Relaxed structures: Hg0.0625Zn0.9375Te/MgS0.9375Se0.0625 on InP(110)

Each layer is strained to the substrate's lattice, and an alloy is one quasirandom cell.

Bulk Hg0.0625Zn0.9375Te, strained in its (110) plane (Hg0.0625Zn0.9375Te), relaxed in r2SCAN+rVV10:
{"group": "Pmm2", "cell": {"a": 8.323, "b": 8.917, "c": 11.77}, "sites": [["Hg", "1b", 0, 0.5, 0.9913], ["Te", "2e", 0.2511, 0, 0.1295], ["Te", "2e", 0.2518, 0, 0.6257], ["Te", "2f", 0.2492, 0.5, 0.6289], ["Te", "2f", 0.2605, 0.5, 0.1358], ["Te", "2g", 0, 0.2359, 0.87], ["Te", "2g", 0, 0.2499, 0.3785], ["Te", "2h", 0.5, 0.2499, 0.381], ["Te", "2h", 0.5, 0.2502, 0.8787], ["Zn", "1a", 0, 0, 0], ["Zn", "1a", 0, 0, 0.4964], ["Zn", "1b", 0, 0.5, 0.4963], ["Zn", "1c", 0.5, 0, 0.4954], ["Zn", "1c", 0.5, 0, 0.9966], ["Zn", "1d", 0.5, 0.5, 0.4986], ["Zn", "1d", 0.5, 0.5, 0.9967], ["Zn", "4i", 0.2518, 0.2485, 0.249], ["Zn", "4i", 0.2536, 0.2484, 0.7441]]}

A superlattice of the two layers (2 Hg, 32 Mg, 30 S, 2 Se, 32 Te and 30 Zn atoms), relaxed in r2SCAN:
128
Lattice="8.3226 0 0 0 11.77 0 0 0 33.3881" pbc="T T T"
Zn 4.146 0.189 1.035
Zn 4.151 6.047 1.044
Hg 8.317 0.21 1.067
Te 6.24 4.484 1.134
Zn 0.003 6.053 1.063
Te 2.171 10.276 1.127
Te 2.076 4.48 1.155
Te 6.134 10.285 1.153
Te 4.159 1.55 3.311
Te 4.159 7.419 3.317
Te 8.316 7.448 3.318
Te 8.318 1.656 3.431
Zn 2.113 3.144 3.402
Zn 6.204 3.151 3.389
Zn 2.091 8.977 3.394
Zn 6.222 8.986 3.412
Zn 8.32 0.148 5.561
Zn 4.157 0.173 5.555
Te 2.092 4.539 5.604
Te 6.222 4.537 5.598
Zn 4.157 6.077 5.556
Zn 8.317 6.06 5.552
Te 2.083 10.386 5.599
Te 6.233 10.39 5.613
Te -0.001 1.662 7.687
Te 4.159 1.556 7.801
Zn 2.111 3.141 7.819
Zn 6.21 3.14 7.817
Te 4.159 7.419 7.801
Te 8.32 7.444 7.795
Zn 2.091 8.97 7.812
Zn 6.226 8.97 7.821
Zn 4.159 0.162 10.03
Zn 4.161 6.043 10.043
Zn 0 6.053 10.026
Hg 0 0.24 10.053
Te 2.078 4.502 10.064
Te 6.245 4.501 10.064
Te 2.165 10.298 10.065
Te 6.156 10.301 10.067
Te 4.161 1.567 12.248
Zn 2.114 3.151 12.325
Zn 6.21 3.15 12.328
Te 0.001 7.442 12.255
Te 4.162 7.408 12.288
Zn 2.097 8.966 12.322
Zn 6.228 8.964 12.319
Te 0.001 1.674 12.411
Zn 0.003 0.169 14.524
Zn 4.162 0.173 14.461
Zn 0.003 6.058 14.47
Zn 4.163 6.067 14.521
Te 2.083 10.387 14.533
Te 6.243 10.39 14.522
Te 2.091 4.517 14.565
Te 6.236 4.518 14.569
Te 4.166 1.535 16.701
Te 8.322 1.542 16.744
Te 0.001 7.442 16.697
Te 4.163 7.458 16.727
Zn 2.086 3.101 16.796
Zn 6.24 3.111 16.807
Zn 2.077 9.019 16.799
Zn 6.249 9.021 16.78
S 2.084 4.348 18.796
S 6.243 4.348 18.814
S 2.082 10.233 18.823
S 6.245 10.234 18.794
Mg 0.006 5.686 18.853
Mg 4.159 5.685 18.864
Mg 0.002 11.574 18.901
Mg 4.163 11.577 18.881
Mg 6.244 8.586 20.641
Mg 2.083 2.789 20.711
Mg 6.244 2.771 20.726
Mg 2.083 8.643 20.721
S 0.014 1.404 20.769
S 4.152 1.4 20.761
S 0.014 7.236 20.758
S 4.152 7.238 20.765
Se 6.245 10.201 22.647
S 2.084 4.312 22.667
S 6.244 4.31 22.67
Mg 0.003 5.713 22.703
Mg 4.163 5.713 22.705
S 2.084 10.19 22.668
Mg 0.067 11.657 22.703
Mg 4.1 11.659 22.707
S 0.012 1.394 24.64
Mg 2.083 2.798 24.621
Mg 6.244 2.784 24.615
S 0.013 7.238 24.645
S 4.153 7.238 24.642
Mg 2.084 8.662 24.617
S 4.154 1.39 24.657
Mg 6.243 8.612 24.659
S 2.084 4.32 26.554
S 6.243 4.315 26.554
Mg 0.008 5.71 26.583
Mg 4.158 5.711 26.578
S 2.082 10.199 26.552
S 6.244 10.192 26.553
Mg 0.001 11.602 26.556
Mg 4.164 11.606 26.587
Mg 6.246 8.616 28.448
S 0.01 1.387 28.469
S 4.153 1.381 28.527
Mg 2.081 2.79 28.48
Mg 6.244 2.778 28.487
S 0.012 7.238 28.524
S 4.153 7.249 28.508
Mg 2.08 8.664 28.484
S 2.092 4.34 30.404
S 6.232 4.337 30.404
S 2.08 10.196 30.427
Mg 0.066 11.654 30.431
Mg 0.001 5.701 30.475
Mg 4.161 5.714 30.45
Se 6.245 10.209 30.453
Mg 4.098 11.647 30.495
S 0.011 1.536 32.231
Mg 2.096 2.811 32.323
Mg 6.226 2.786 32.31
Mg 2.082 8.608 32.313
S 4.148 1.432 32.422
S 0.013 7.247 32.415
S 4.144 7.236 32.396
Mg 6.236 8.544 32.396
